Relaxed structures from a DFT study of these cases:
- tetrakis(dimethylamido)molybdenum adsorbed on amorphous TiO2 with 4.1 OH per nm²
- the reaction O-H* + Mo(NMe2)4 → O-Mo(NMe2)3* + HNMe2 (Mo(NMe2)4 = tetrakis(dimethylamido)molybdenum) on amorphous TiO2 with 4.1 OH per nm²

They can include metastable forms and reference structures, such as a clean host or a free molecule. Learned potentials proposed many of the starting structures, and made any amorphous part.

A slab (C8H30MoN4O75Ti36), relaxed in r2SCAN+rVV10 with the first 47 atoms held:
154
Lattice="13 0 0 -6.5 11.2583 0 0 0 32.5" pbc="T T F"
O 7.145 3.862 6
O -3.152 5.491 6.403
O 4.19 3.112 6.476
O 3.922 0.177 6.751
Ti 8.773 4.061 6.781
O -2.293 8.465 6.923
O 9.6 2.466 7.042
Ti 5.65 3.967 7.07
Ti -2.344 6.75 7.476
Ti 3.905 1.723 7.724
O 5.365 5.664 7.66
Ti -2.189 10.043 7.885
O -0.652 6.258 7.987
Ti 9.406 1.253 8.396
O 8.118 4.448 8.43
O 4.618 8.38 8.356
O 4.009 11.092 8.418
O 5.609 2.754 8.466
O 7.615 0.843 8.588
O 2.293 1.978 8.579
O -0.467 9.516 8.633
O -3.709 9.711 8.83
Ti 5.281 6.845 9.042
O 4.681 0.531 9.054
O -3.212 6.684 9.059
O 7.301 7.459 9.077
O 1.489 4.777 9.332
O 6.505 10.214 9.358
Ti 4.756 9.804 9.48
Ti 6.247 1.338 9.596
Ti 8.244 5.801 9.605
Ti 0.102 5.889 9.558
Ti -5.104 9.102 9.731
O 9.808 2.031 9.946
O 3.756 6.204 9.909
Ti 1.299 1.832 10.098
Ti 0.307 9.35 10.187
O 2.165 9.78 10.227
O -0.526 1.768 10.281
O 6.402 5.481 10.282
O 0.693 7.411 10.531
Ti 2.87 4.807 10.566
O -1.097 5.112 10.661
O 4.293 3.589 10.766
O 5.373 8.192 10.752
O -0.17 11.157 10.923
O 1.778 0.325 10.963
O 6.78 2.578 11.081
Ti 10.984 1.417 11.191
O 8.89 5.027 11.152
O 1.814 3.081 11.336
O -1.361 8.97 11.318
O 4.404 10.723 11.274
Ti 5.807 4.257 11.445
O -4.437 8.759 11.433
Ti -2.46 4.946 11.821
Ti 2.667 10.122 11.951
O 10.689 3.056 12.141
O 1.959 5.505 12.105
O 8.795 0.714 12.159
Ti 1.517 7.306 12.298
Ti -2.87 8.583 12.289
O 4.684 5.595 12.373
Ti 5.078 7.504 12.356
O 3.143 8.112 12.362
O 0.961 9.315 12.436
O -2.478 6.769 12.489
Ti 2.18 0.103 12.729
Ti 7.46 1.816 12.668
Ti -0.729 10.342 12.713
O -2.698 10.555 12.785
O 6.809 7.001 12.99
O 11.914 1.2 13.083
Ti 1.889 3.417 13.199
O 6.311 3.911 13.335
O 5.471 9.003 13.443
O 6.288 0.727 13.479
O 2.221 1.671 13.577
O -5.579 10.382 13.612
O -2.215 4.763 13.778
Ti -1.458 3.018 13.861
O 0.268 3.671 13.92
O 0.529 6.901 13.901
Ti 5.429 10.824 13.898
H 0.283 5.964 13.97
O -3.782 8.225 14.022
Ti 7.327 8.399 13.975
O 3.501 10.495 14.031
O 8.376 2.613 14.124
O -0.989 9.21 14.134
Ti 4.776 4.968 14.202
O 3.224 4.089 14.255
Ti -3.001 6.445 14.365
O 4.431 6.726 14.679
H 7.128 0.368 14.992
Ti 7.462 4.154 15.049
O 8.458 5.628 14.991
O 10.806 2.456 15.382
O -1.805 6.947 15.501
Ti -0.264 8.145 15.476
O 1.435 8.929 15.519
O 7.891 0.37 15.605
O 5.847 4.636 15.708
O 6.78 8.202 15.694
Ti 2.758 10.099 15.664
O 5.8 11.147 15.652
Ti 9.074 1.91 15.783
H 0.123 4.833 15.93
H 2.33 6.292 16.115
Ti 5.08 7.619 16.139
H 6.273 10.43 16.101
O 8.185 3.228 16.543
O 4.042 9.037 16.481
O 9.879 0.412 16.828
H 10.853 0.405 16.802
C -0.114 5.281 16.9
H -1.197 5.291 17.012
N 0.44 6.643 16.992
O -0.943 9.045 17.011
H -1.888 9.229 16.975
C 1.905 6.543 17.094
H -3.162 7.835 17.174
H 5.432 5.674 17.41
H 2.336 7.492 17.412
O 5.1 6.565 17.61
H 0.325 4.644 17.674
H 0.788 10.3 17.669
H 2.2 5.765 17.803
C -3.37 8.004 18.23
H -3.652 9.056 18.396
H -4.252 7.4 18.472
Mo -0.329 7.605 18.671
C 0.989 10.367 18.733
H 2.06 10.539 18.895
N -2.248 7.592 19.062
H 0.453 11.247 19.116
N 0.573 9.152 19.411
H -1.505 5.111 19.854
N 0.264 6.247 19.916
H -0.022 4.153 20.029
H 2.216 7.006 20.128
H 2.111 5.237 20.156
C -0.52 5.086 20.318
C 1.612 6.164 20.463
C -2.674 7.532 20.456
H -3.456 6.774 20.591
H -3.091 8.495 20.782
C 0.72 9.308 20.853
H -1.84 7.285 21.112
H 1.769 9.5 21.114
H 0.131 10.161 21.214
H -0.643 5.063 21.409
H 0.392 8.414 21.382
H 1.58 6.166 21.561

A slab (C8H30MoN4O75Ti36), relaxed in r2SCAN+rVV10 with the first 47 atoms held:
154
Lattice="13 0 0 -6.5 11.2583 0 0 0 32.5" pbc="T T F"
O 7.145 3.862 6
O -3.152 5.491 6.403
O 4.19 3.112 6.476
O 3.922 0.177 6.751
Ti 8.773 4.061 6.781
O -2.293 8.465 6.923
O 9.6 2.466 7.042
Ti 5.65 3.967 7.07
Ti -2.344 6.75 7.476
Ti 3.905 1.723 7.724
O 5.365 5.664 7.66
Ti -2.189 10.043 7.885
O -0.652 6.258 7.987
Ti 9.406 1.253 8.396
O 8.118 4.448 8.43
O 4.618 8.38 8.356
O 4.009 11.092 8.418
O 5.609 2.754 8.466
O 7.615 0.843 8.588
O 2.293 1.978 8.579
O -0.467 9.516 8.633
O -3.709 9.711 8.83
Ti 5.281 6.845 9.042
O 4.681 0.531 9.054
O -3.212 6.684 9.059
O 7.301 7.459 9.077
O 1.489 4.777 9.332
O 6.505 10.214 9.358
Ti 4.756 9.804 9.48
Ti 6.247 1.338 9.596
Ti 8.244 5.801 9.605
Ti 0.102 5.889 9.558
Ti -5.104 9.102 9.731
O 9.808 2.031 9.946
O 3.756 6.204 9.909
Ti 1.299 1.832 10.098
Ti 0.307 9.35 10.187
O 2.165 9.78 10.227
O -0.526 1.768 10.281
O 6.402 5.481 10.282
O 0.693 7.411 10.531
Ti 2.87 4.807 10.566
O -1.097 5.112 10.661
O 4.293 3.589 10.766
O 5.373 8.192 10.752
O -0.17 11.157 10.923
O 1.778 0.325 10.963
O 6.776 2.576 11.075
Ti 10.987 1.425 11.195
O 8.907 5.041 11.155
O 1.809 3.078 11.346
O -1.386 8.976 11.277
O 4.398 10.727 11.269
Ti 5.801 4.261 11.445
O -4.409 8.747 11.431
Ti -2.449 4.955 11.839
Ti 2.677 10.107 11.949
O 8.778 0.7 12.139
O 1.952 5.517 12.097
O 10.689 3.058 12.158
Ti 1.491 7.298 12.312
Ti -2.845 8.573 12.32
O 4.665 5.59 12.365
Ti 5.059 7.505 12.355
O 3.123 8.12 12.357
O 0.94 9.325 12.413
O -2.449 6.762 12.526
Ti 7.44 1.782 12.648
Ti 2.162 0.095 12.728
Ti -0.746 10.345 12.674
O -2.71 10.584 12.755
O 6.782 6.977 12.983
O 11.945 1.2 13.076
Ti 1.877 3.391 13.216
O 6.288 3.896 13.328
O 5.462 8.993 13.444
O 6.263 0.697 13.488
O 2.194 1.651 13.603
O -5.576 10.349 13.611
O -2.173 4.768 13.807
Ti -1.455 3.007 13.876
O 0.453 6.843 13.86
Ti 5.441 10.822 13.898
O 0.27 3.662 13.96
H 0.24 5.899 13.957
O -3.795 8.184 14.034
Ti 7.318 8.365 13.971
O -1.134 9.113 13.99
O 3.521 10.534 13.987
O 8.346 2.57 14.093
Ti 4.755 4.97 14.194
O 3.221 4.061 14.252
Ti -2.97 6.437 14.418
O 4.373 6.714 14.669
H 7.13 0.33 14.918
O 8.473 5.584 14.922
Ti 7.44 4.129 15.009
O 1.546 8.847 15.192
O 10.764 2.425 15.372
Ti -0.239 8.188 15.385
O 7.858 0.305 15.574
H -2.66 9.944 15.624
Ti 2.745 10.05 15.589
O 5.851 4.663 15.688
O -1.809 6.917 15.653
O 6.76 8.15 15.682
O 5.794 11.144 15.653
Ti 9.038 1.858 15.766
Ti 5.051 7.591 16.128
H 6.192 10.4 16.129
H 1.326 5.324 16.223
H -4.32 10.089 16.184
H -0.441 5.177 16.308
O 4.049 9.032 16.443
O 8.128 3.178 16.504
C -3.279 10.005 16.518
O 9.811 0.38 16.834
C 0.439 5.546 16.83
H -0.825 10.299 16.817
H 10.782 0.385 16.863
O -0.431 9.425 16.88
N 0.352 6.992 17.06
H -3.049 10.937 17.064
H -2.508 4.4 17.2
H 9.283 5.705 17.178
H 2.437 7.071 17.323
N -3.119 8.844 17.36
H 5.396 5.671 17.455
O 5.06 6.566 17.621
H 0.543 5.001 17.775
C 9.959 5.14 17.815
C 1.525 7.398 17.831
Mo -1.543 7.74 17.788
H 1.565 8.478 17.945
H 7.858 8.792 17.902
C -4.155 8.79 18.38
H 9.35 4.58 18.534
N -2.13 6.026 18.515
H 1.519 6.938 18.828
H 0.351 9.884 18.916
H -4.079 7.876 18.97
H -4.094 9.65 19.063
H -1.113 4.357 19.283
N -1.084 8.471 19.542
C -1.511 5.321 19.627
C -0.164 9.566 19.817
H -0.693 5.898 20.053
H -0.702 10.427 20.235
H -2.24 5.1 20.418
H -2.559 7.397 20.614
H 0.582 9.259 20.562
C -1.791 8.147 20.777
H -2.268 9.047 21.185
H -1.095 7.778 21.542

A slab (C8H30MoN4O75Ti36), relaxed in r2SCAN+rVV10 with the first 47 atoms held:
154
Lattice="13 0 0 -6.5 11.2583 0 0 0 32.5" pbc="T T F"
O 7.145 3.862 6
O -3.152 5.491 6.403
O 4.19 3.112 6.476
O 3.922 0.177 6.751
Ti 8.773 4.061 6.781
O -2.293 8.465 6.923
O 9.6 2.466 7.042
Ti 5.65 3.967 7.07
Ti -2.344 6.75 7.476
Ti 3.905 1.723 7.724
O 5.365 5.664 7.66
Ti -2.189 10.043 7.885
O -0.652 6.258 7.987
Ti 9.406 1.253 8.396
O 8.118 4.448 8.43
O 4.618 8.38 8.356
O 4.009 11.092 8.418
O 5.609 2.754 8.466
O 7.615 0.843 8.588
O 2.293 1.978 8.579
O -0.467 9.516 8.633
O -3.709 9.711 8.83
Ti 5.281 6.845 9.042
O 4.681 0.531 9.054
O -3.212 6.684 9.059
O 7.301 7.459 9.077
O 1.489 4.777 9.332
O 6.505 10.214 9.358
Ti 4.756 9.804 9.48
Ti 6.247 1.338 9.596
Ti 8.244 5.801 9.605
Ti 0.102 5.889 9.558
Ti -5.104 9.102 9.731
O 9.808 2.031 9.946
O 3.756 6.204 9.909
Ti 1.299 1.832 10.098
Ti 0.307 9.35 10.187
O 2.165 9.78 10.227
O -0.526 1.768 10.281
O 6.402 5.481 10.282
O 0.693 7.411 10.531
Ti 2.87 4.807 10.566
O -1.097 5.112 10.661
O 4.293 3.589 10.766
O 5.373 8.192 10.752
O -0.17 11.157 10.923
O 1.778 0.325 10.963
O 6.777 2.569 11.098
Ti 10.989 1.428 11.198
O 8.901 5.044 11.159
O 1.804 3.082 11.346
O -1.387 8.984 11.258
O 4.376 10.739 11.26
O -4.403 8.747 11.439
Ti 5.799 4.266 11.457
Ti -2.45 4.951 11.834
Ti 2.675 10.108 11.956
O 1.936 5.517 12.098
O 8.779 0.705 12.195
O 10.7 3.054 12.157
O 4.633 5.591 12.309
Ti 1.507 7.299 12.291
O 3.113 8.142 12.326
Ti -2.833 8.583 12.32
Ti 5.071 7.51 12.367
O 0.925 9.355 12.427
O -2.424 6.771 12.514
Ti -0.751 10.436 12.613
Ti 2.168 0.124 12.738
Ti 7.468 1.826 12.686
O -2.692 10.62 12.711
O 6.764 6.954 13.006
O 11.913 1.185 13.118
Ti 1.877 3.425 13.227
O 5.527 9.055 13.317
O 6.277 3.949 13.367
O 6.253 0.738 13.476
O 2.227 1.685 13.597
O -5.536 10.393 13.669
O -2.181 4.766 13.779
Ti -1.464 3.005 13.893
O 0.516 6.901 13.879
O -1.191 9.141 13.936
Ti 5.449 10.802 13.932
O 0.263 3.653 13.98
H 0.249 5.973 13.985
Ti 7.325 8.381 13.967
O 3.527 10.426 14.043
O 8.352 2.653 14.112
O -3.766 8.17 14.052
Ti 4.715 5.096 14.152
O 3.201 4.121 14.265
Ti -2.897 6.449 14.414
O 4.31 6.817 14.521
H 7.091 0.318 15.044
Ti 7.42 4.251 15.037
O 8.581 5.589 15.012
Ti -0.358 8.292 15.264
O 10.734 2.453 15.388
O 1.38 8.942 15.366
O -1.61 6.86 15.541
O 7.894 0.333 15.593
O 6.688 8.185 15.602
O 5.896 5.075 15.653
Ti 2.8 9.995 15.674
O 5.75 10.998 15.719
Ti 8.991 1.907 15.776
H 2.053 5.635 16.141
H 6.101 10.191 16.138
Ti 5.101 7.291 16.238
O 8.02 3.214 16.509
O 3.93 8.8 16.525
H 10.847 0.412 16.737
H 2.014 7.311 16.703
O 9.873 0.388 16.777
O -0.881 9.101 16.83
C 2.247 6.293 16.998
H 3.498 4.116 17.063
H -1.761 8.892 17.158
N 3.652 6.187 17.402
C 3.869 4.806 17.831
H 1.577 5.986 17.812
O 6.077 6.792 17.856
H 4.921 4.572 17.971
H 6.308 5.866 17.974
H -5.577 10.111 18.021
H 1.028 9.05 18.058
H 2.437 10.157 18.19
H 7.5 8.365 18.333
H 12.004 0.103 18.635
Mo 4.398 7.795 18.724
C 7.133 9.311 18.717
C 1.815 9.435 18.715
H 3.332 4.593 18.765
N 5.693 9.274 18.887
N 2.629 8.38 19.299
C 5.21 10.569 19.338
H 4.126 10.585 19.434
H 1.305 9.986 19.516
H 0.894 7.268 19.726
H -5.377 9.533 19.676
H 5.725 5.056 19.778
C 1.802 7.618 20.231
H 5.647 10.824 20.314
N 4.8 6.85 20.39
C 5.742 5.769 20.597
H 2.342 6.757 20.617
H 6.77 6.143 20.714
H 1.481 8.252 21.067
H 5.488 5.219 21.512
H 3.972 8.444 21.497
C 4.643 7.597 21.63
H 5.614 7.986 21.967
H 4.247 6.958 22.431

A slab (C8H30MoN4O75Ti36), relaxed in r2SCAN+rVV10 with the first 47 atoms held:
154
Lattice="13 0 0 -6.5 11.2583 0 0 0 32.5" pbc="T T F"
O 7.145 3.862 6
O -3.152 5.491 6.403
O 4.19 3.112 6.476
O 3.922 0.177 6.751
Ti 8.773 4.061 6.781
O -2.293 8.465 6.923
O 9.6 2.466 7.042
Ti 5.65 3.967 7.07
Ti -2.344 6.75 7.476
Ti 3.905 1.723 7.724
O 5.365 5.664 7.66
Ti -2.189 10.043 7.885
O -0.652 6.258 7.987
Ti 9.406 1.253 8.396
O 8.118 4.448 8.43
O 4.618 8.38 8.356
O 4.009 11.092 8.418
O 5.609 2.754 8.466
O 7.615 0.843 8.588
O 2.293 1.978 8.579
O -0.467 9.516 8.633
O -3.709 9.711 8.83
Ti 5.281 6.845 9.042
O 4.681 0.531 9.054
O -3.212 6.684 9.059
O 7.301 7.459 9.077
O 1.489 4.777 9.332
O 6.505 10.214 9.358
Ti 4.756 9.804 9.48
Ti 6.247 1.338 9.596
Ti 8.244 5.801 9.605
Ti 0.102 5.889 9.558
Ti -5.104 9.102 9.731
O 9.808 2.031 9.946
O 3.756 6.204 9.909
Ti 1.299 1.832 10.098
Ti 0.307 9.35 10.187
O 2.165 9.78 10.227
O -0.526 1.768 10.281
O 6.402 5.481 10.282
O 0.693 7.411 10.531
Ti 2.87 4.807 10.566
O -1.097 5.112 10.661
O 4.293 3.589 10.766
O 5.373 8.192 10.752
O -0.17 11.157 10.923
O 1.778 0.325 10.963
O 6.764 2.562 11.102
O 8.901 5.026 11.148
Ti 10.984 1.429 11.198
O -1.401 8.98 11.223
O 1.821 3.076 11.338
O 4.398 10.725 11.276
Ti 5.802 4.258 11.449
O -4.403 8.797 11.438
Ti -2.456 4.961 11.837
Ti 2.677 10.109 11.943
O 1.953 5.517 12.093
O 8.788 0.702 12.151
O 10.679 3.066 12.156
Ti 1.495 7.291 12.291
Ti 5.053 7.499 12.347
Ti -2.809 8.581 12.317
O 4.658 5.585 12.373
O 3.122 8.117 12.356
O 0.956 9.314 12.42
O -2.504 6.761 12.514
Ti 2.156 0.06 12.718
Ti 7.432 1.758 12.675
Ti -0.735 10.309 12.691
O -2.702 10.605 12.756
O 6.77 6.982 12.978
O 11.896 1.196 13.089
Ti 1.881 3.352 13.204
O 6.281 3.902 13.341
O 5.43 8.992 13.441
O 6.296 0.649 13.53
O 2.186 1.619 13.595
O -5.608 10.351 13.622
O -2.199 4.788 13.817
O 0.454 6.856 13.842
O -1.185 8.981 13.83
Ti -1.475 3.025 13.874
O 0.258 3.636 13.898
Ti 5.421 10.818 13.903
H 0.337 5.901 13.975
O -3.835 8.202 14.04
Ti 7.287 8.374 13.975
O 3.486 10.52 14.037
O 8.333 2.571 14.125
O 3.212 4.046 14.246
Ti 4.74 4.964 14.202
Ti -3.039 6.457 14.413
O 4.358 6.701 14.701
O 8.426 5.615 14.939
Ti 7.419 4.136 15.026
H 7.11 0.351 15.063
O 10.778 2.458 15.393
Ti -0.224 8.125 15.412
O 1.41 8.987 15.415
O 7.869 0.371 15.679
O 5.827 4.636 15.705
H 1.144 5.178 15.705
O -1.978 6.997 15.708
O 6.719 8.157 15.684
Ti 2.753 10.118 15.668
O 5.784 11.141 15.658
Ti 9.052 1.909 15.799
H -1.939 9.874 15.856
H -0.608 5.049 16.026
H 6.25 10.422 16.112
Ti 5.025 7.595 16.156
H -3.819 9.574 16.27
C 0.353 5.341 16.448
O -1.253 9.451 16.384
O 8.155 3.239 16.532
O 4.007 9.035 16.484
H 10.839 0.421 16.843
H 2.441 6.778 16.803
O 9.866 0.421 16.854
N 0.336 6.734 16.877
H 0.585 4.659 17.274
C -3.962 9.75 17.338
H 5.426 5.675 17.472
C 1.626 6.991 17.507
H -5.043 9.715 17.52
O 5.101 6.572 17.644
H -3.618 10.764 17.589
Mo -1.621 7.811 17.681
H 1.714 8.023 17.836
H 9.23 4.876 17.851
N -3.298 8.736 18.133
H 8.727 6.537 18.174
H -1.55 4.144 18.252
H 1.78 6.334 18.374
H -1.004 10.657 18.37
C 9.374 5.735 18.516
N -2.221 6.139 18.505
C -1.421 5.005 18.923
H -0.367 5.262 18.966
N -0.536 8.716 19.022
H 0.589 10.494 19.121
C -0.456 10.159 19.164
H 9.07 5.419 19.522
H 8.074 8.482 19.465
C -3.85 8.703 19.476
H -1.745 4.686 19.922
H 0.146 6.969 19.966
H -3.722 9.68 19.963
H -3.343 7.952 20.08
C 0.169 8.047 20.095
H 1.217 8.369 20.149
H -0.862 10.471 20.135
H -0.3 8.287 21.059

A slab (C8H30MoN4O75Ti36), relaxed in r2SCAN+rVV10 with the first 47 atoms held:
154
Lattice="13 0 0 -6.5 11.2583 0 0 0 32.5" pbc="T T F"
O 7.145 3.862 6
O -3.152 5.491 6.403
O 4.19 3.112 6.476
O 3.922 0.177 6.751
Ti 8.773 4.061 6.781
O -2.293 8.465 6.923
O 9.6 2.466 7.042
Ti 5.65 3.967 7.07
Ti -2.344 6.75 7.476
Ti 3.905 1.723 7.724
O 5.365 5.664 7.66
Ti -2.189 10.043 7.885
O -0.652 6.258 7.987
Ti 9.406 1.253 8.396
O 8.118 4.448 8.43
O 4.618 8.38 8.356
O 4.009 11.092 8.418
O 5.609 2.754 8.466
O 7.615 0.843 8.588
O 2.293 1.978 8.579
O -0.467 9.516 8.633
O -3.709 9.711 8.83
Ti 5.281 6.845 9.042
O 4.681 0.531 9.054
O -3.212 6.684 9.059
O 7.301 7.459 9.077
O 1.489 4.777 9.332
O 6.505 10.214 9.358
Ti 4.756 9.804 9.48
Ti 6.247 1.338 9.596
Ti 8.244 5.801 9.605
Ti 0.102 5.889 9.558
Ti -5.104 9.102 9.731
O 9.808 2.031 9.946
O 3.756 6.204 9.909
Ti 1.299 1.832 10.098
Ti 0.307 9.35 10.187
O 2.165 9.78 10.227
O -0.526 1.768 10.281
O 6.402 5.481 10.282
O 0.693 7.411 10.531
Ti 2.87 4.807 10.566
O -1.097 5.112 10.661
O 4.293 3.589 10.766
O 5.373 8.192 10.752
O -0.17 11.157 10.923
O 1.778 0.325 10.963
O 6.779 2.573 11.075
Ti 10.982 1.418 11.195
O 8.904 5.036 11.156
O 1.811 3.082 11.34
O -1.376 8.948 11.283
O 4.405 10.718 11.283
Ti 5.813 4.25 11.44
O -4.41 8.76 11.438
Ti -2.452 4.952 11.837
Ti 2.657 10.138 11.953
O 10.719 3.055 12.147
O 1.965 5.504 12.113
O 8.806 0.732 12.161
Ti 1.521 7.308 12.288
O 3.146 8.108 12.347
Ti -2.843 8.592 12.326
O 4.699 5.585 12.383
Ti 5.07 7.501 12.352
O -2.446 6.76 12.548
O 0.946 9.321 12.45
Ti -0.747 10.392 12.604
Ti 2.14 0.076 12.724
Ti 7.48 1.86 12.682
O -2.715 10.594 12.743
O 6.804 6.988 13.009
O 11.907 1.176 13.106
Ti 1.875 3.407 13.203
O 6.352 3.897 13.332
O 6.329 0.733 13.458
O 5.445 8.973 13.473
O 2.145 1.652 13.57
O -5.6 10.34 13.63
O -2.251 4.728 13.802
Ti -1.448 2.999 13.882
O 0.261 3.69 13.947
O 0.51 6.903 13.89
Ti 5.407 10.792 13.916
H 0.289 5.964 14.002
Ti 7.326 8.365 14.011
O -3.78 8.179 14.084
O -1.141 9.195 14.051
O 3.462 10.469 14.055
O 8.406 2.61 14.159
O 3.271 4.009 14.231
Ti 4.791 4.941 14.2
Ti -2.942 6.42 14.421
O 4.384 6.675 14.705
H 4.454 0.263 15.039
H 7.138 0.374 14.979
O 8.503 5.63 15.039
Ti 7.499 4.155 15.068
Ti -0.354 8.219 15.282
O 10.818 2.411 15.403
O 7.865 0.361 15.635
O -1.647 6.808 15.556
O 1.336 8.906 15.562
O 5.878 4.631 15.709
O 6.734 8.173 15.722
Ti 2.703 10.064 15.673
O 5.777 11.087 15.679
H 2.929 0.684 15.825
Ti 9.085 1.89 15.807
C 3.828 0.06 15.916
H -2.962 10.269 15.89
H 6.25 10.352 16.102
Ti 5.029 7.58 16.151
H 5.703 1.897 16.274
O 3.963 8.986 16.483
O 8.202 3.217 16.568
H 10.829 0.32 16.821
O 9.854 0.352 16.845
O -1.116 8.931 16.925
H 4.184 2.469 16.963
H -1.893 8.363 17.005
N 4.534 0.388 17.138
C 5.009 1.759 17.112
H 5.418 5.649 17.426
O 5.07 6.534 17.625
H 5.538 2.019 18.03
H -4.819 8.868 18.048
H -3.112 7.036 18.296
H 2.001 9.184 18.314
H 0.548 8.177 18.443
Mo -1.578 10.4 18.575
H -4.439 10.471 18.704
H 8.377 0.271 18.864
H 3.145 1.632 18.893
C 1.106 8.98 18.916
C -4.326 9.398 18.876
N -2.922 9.039 18.963
C -2.702 7.62 19.135
N 0.281 10.165 19.071
H -1.637 7.403 19.216
C 7.576 0.025 19.57
H 6.956 0.907 19.721
H -4.856 9.143 19.803
C 3.46 1.464 19.92
H 1.456 8.641 19.9
N 4.43 0.387 19.994
H -3.195 7.262 20.048
H 3.876 2.399 20.318
H 2.57 1.227 20.519
H 1.544 11.016 20.527
C 4.767 0.098 21.377
H -0.964 10.586 21.431
H 5.137 0.998 21.888
H -2.614 11.003 21.931

A slab (C8H30MoN4O75Ti36), relaxed in r2SCAN+rVV10 with the first 47 atoms held:
154
Lattice="13 0 0 -6.5 11.2583 0 0 0 32.5" pbc="T T F"
O 7.145 3.862 6
O -3.152 5.491 6.403
O 4.19 3.112 6.476
O 3.922 0.177 6.751
Ti 8.773 4.061 6.781
O -2.293 8.465 6.923
O 9.6 2.466 7.042
Ti 5.65 3.967 7.07
Ti -2.344 6.75 7.476
Ti 3.905 1.723 7.724
O 5.365 5.664 7.66
Ti -2.189 10.043 7.885
O -0.652 6.258 7.987
Ti 9.406 1.253 8.396
O 8.118 4.448 8.43
O 4.618 8.38 8.356
O 4.009 11.092 8.418
O 5.609 2.754 8.466
O 7.615 0.843 8.588
O 2.293 1.978 8.579
O -0.467 9.516 8.633
O -3.709 9.711 8.83
Ti 5.281 6.845 9.042
O 4.681 0.531 9.054
O -3.212 6.684 9.059
O 7.301 7.459 9.077
O 1.489 4.777 9.332
O 6.505 10.214 9.358
Ti 4.756 9.804 9.48
Ti 6.247 1.338 9.596
Ti 8.244 5.801 9.605
Ti 0.102 5.889 9.558
Ti -5.104 9.102 9.731
O 9.808 2.031 9.946
O 3.756 6.204 9.909
Ti 1.299 1.832 10.098
Ti 0.307 9.35 10.187
O 2.165 9.78 10.227
O -0.526 1.768 10.281
O 6.402 5.481 10.282
O 0.693 7.411 10.531
Ti 2.87 4.807 10.566
O -1.097 5.112 10.661
O 4.293 3.589 10.766
O 5.373 8.192 10.752
O -0.17 11.157 10.923
O 1.778 0.325 10.963
O 6.776 2.576 11.075
Ti 10.987 1.425 11.194
O 8.907 5.041 11.155
O 1.809 3.077 11.346
O -1.386 8.975 11.28
O 4.397 10.725 11.269
Ti 5.801 4.262 11.446
O -4.411 8.744 11.431
Ti -2.449 4.954 11.839
Ti 2.678 10.108 11.948
O 8.779 0.699 12.139
O 1.953 5.517 12.097
O 10.689 3.056 12.157
Ti 1.492 7.298 12.311
Ti -2.848 8.57 12.318
O 4.665 5.59 12.365
Ti 5.06 7.504 12.355
O 3.123 8.12 12.357
O 0.941 9.324 12.413
O -2.449 6.761 12.526
Ti 7.439 1.779 12.646
Ti 2.164 0.095 12.729
Ti -0.746 10.342 12.678
O -2.711 10.579 12.757
O 6.783 6.976 12.982
O 11.947 1.199 13.074
Ti 1.878 3.392 13.216
O 6.288 3.897 13.327
O 5.465 8.993 13.443
O 6.262 0.697 13.488
O 2.198 1.651 13.602
O -5.574 10.35 13.612
O -2.172 4.767 13.806
Ti -1.454 3.006 13.875
O 0.454 6.842 13.859
Ti 5.442 10.822 13.898
O 0.271 3.66 13.959
H 0.243 5.898 13.955
O -3.792 8.184 14.034
Ti 7.32 8.365 13.97
O -1.125 9.117 13.998
O 3.523 10.534 13.987
O 8.345 2.568 14.093
Ti 4.756 4.971 14.195
O 3.221 4.063 14.252
Ti -2.967 6.436 14.418
O 4.376 6.715 14.669
H 7.13 0.327 14.917
O 8.476 5.583 14.924
Ti 7.441 4.129 15.008
O 1.552 8.843 15.192
O 10.764 2.423 15.369
Ti -0.233 8.183 15.389
O 7.858 0.302 15.573
H -2.65 9.937 15.643
Ti 2.747 10.049 15.589
O 5.852 4.663 15.688
O -1.805 6.915 15.653
O 6.763 8.151 15.681
O 5.795 11.146 15.652
Ti 9.037 1.856 15.764
Ti 5.055 7.592 16.129
H 6.199 10.405 16.129
H 1.33 5.309 16.208
H -4.313 10.072 16.197
H -0.438 5.167 16.295
O 4.053 9.033 16.443
O 8.129 3.177 16.503
C -3.272 9.992 16.534
O 9.811 0.379 16.834
C 0.444 5.531 16.818
H -0.799 10.295 16.836
H 10.782 0.385 16.864
O -0.42 9.413 16.889
N 0.362 6.977 17.054
H -3.049 10.924 17.084
H -2.501 4.384 17.211
H 9.297 5.695 17.181
H 2.447 7.047 17.312
N -3.109 8.829 17.373
H 5.402 5.673 17.455
O 5.067 6.568 17.622
H 0.548 4.981 17.76
C 9.969 5.129 17.821
C 1.538 7.376 17.824
Mo -1.53 7.727 17.794
H 1.582 8.455 17.94
H 7.864 8.764 17.904
C -4.152 8.764 18.388
H 9.356 4.576 18.542
N -2.116 6.013 18.518
H 1.533 6.913 18.819
H 0.385 9.855 18.924
H -4.074 7.848 18.974
H -4.099 9.621 19.075
H -1.094 4.344 19.278
N -1.061 8.453 19.547
C -1.491 5.306 19.625
C -0.136 9.543 19.823
H -0.672 5.883 20.049
H -0.67 10.409 20.236
H -2.217 5.083 20.419
H -2.541 7.384 20.618
H 0.605 9.233 20.572
C -1.77 8.131 20.781
H -2.245 9.033 21.189
H -1.076 7.76 21.548
